Relaxed crystal structures

RbCuCl3 (C2/c), relaxed in r2SCAN:
{"group": "C2/c", "cell": {"a": 12.085, "b": 6.941, "c": 12.366, "beta": 91.57}, "sites": [["Rb", "8f", 0.1665, 0.4758, 0.3728], ["Cu", "4a", 0, 0, 0], ["Cu", "4e", 0, 0.9505, 0.25], ["Cl", "8f", 0.073, 0.1918, 0.1403], ["Cl", "8f", 0.0848, 0.2786, 0.6476], ["Cl", "8f", 0.1625, 0.0206, 0.9111]]}

CuCl2 (P21/c), relaxed in r2SCAN:
{"group": "P2_1/c", "cell": {"a": 3.906, "b": 5.559, "c": 6.241, "beta": 117.91}, "sites": [["Cu", "2a", 0, 0, 0], ["Cl", "4e", 0.2405, 0.3181, 0.2701]]}

CuCl2 (I-42d), relaxed in r2SCAN:
{"group": "I-42d", "cell": {"a": 6.49, "c": 7.059}, "sites": [["Cu", "4a", 0, 0, 0], ["Cl", "8d", 0.1969, 0.25, 0.125]]}

CuCl2 (C2/c), relaxed in r2SCAN:
{"group": "C2/c", "cell": {"a": 14.217, "b": 3.715, "c": 6.005, "beta": 121.26}, "sites": [["Cu", "4c", 0.25, 0.25, 0], ["Cl", "8f", 0.3581, 0.3364, 0.4405]]}

Cu3Cl4 (P21/c), relaxed in r2SCAN:
{"group": "P2_1/n", "cell": {"a": 5.041, "b": 5.186, "c": 11.643, "beta": 100.86}, "sites": [["Cu", "2a", 0, 0, 0], ["Cu", "4e", 0.5277, 0.9224, 0.2497], ["Cl", "4e", 0.708, 0.1603, 0.1199], ["Cl", "4e", 0.1797, 0.6937, 0.1363]]}

Cu3Cl4 (P21/c), relaxed in r2SCAN:
{"group": "P2_1/c", "cell": {"a": 3.719, "b": 9.711, "c": 8.16, "beta": 99.95}, "sites": [["Cu", "2a", 0, 0, 0], ["Cu", "4e", 0.662, 0.3722, -0.1212], ["Cl", "4e", 0.5819, 0.1744, 0.9985], ["Cl", "4e", 0.1254, 0.0091, 0.3053]]}

RbCuCl3 (P4/mbm), relaxed in r2SCAN:
{"group": "P4/mbm", "cell": {"a": 7.195, "c": 4.728}, "sites": [["Rb", "2a", 0, 0, 0], ["Cu", "2c", 0, 0.5, 0.5], ["Cl", "2d", 0, 0.5, 0], ["Cl", "4h", 0.2187, 0.7187, 0.5]]}

RbCuCl3 (Pnma), relaxed in r2SCAN:
{"group": "Pnma", "cell": {"a": 12.01, "b": 5.925, "c": 7.16}, "sites": [["Cu", "4a", 0, 0, 0], ["Rb", "4c", 0.1557, 0.25, 0.5022], ["Cl", "4c", 0.1468, 0.25, 0.9963], ["Cl", "4c", 0.9138, 0.25, 0.2093], ["Cl", "4c", 0.9084, 0.25, 0.7255]]}
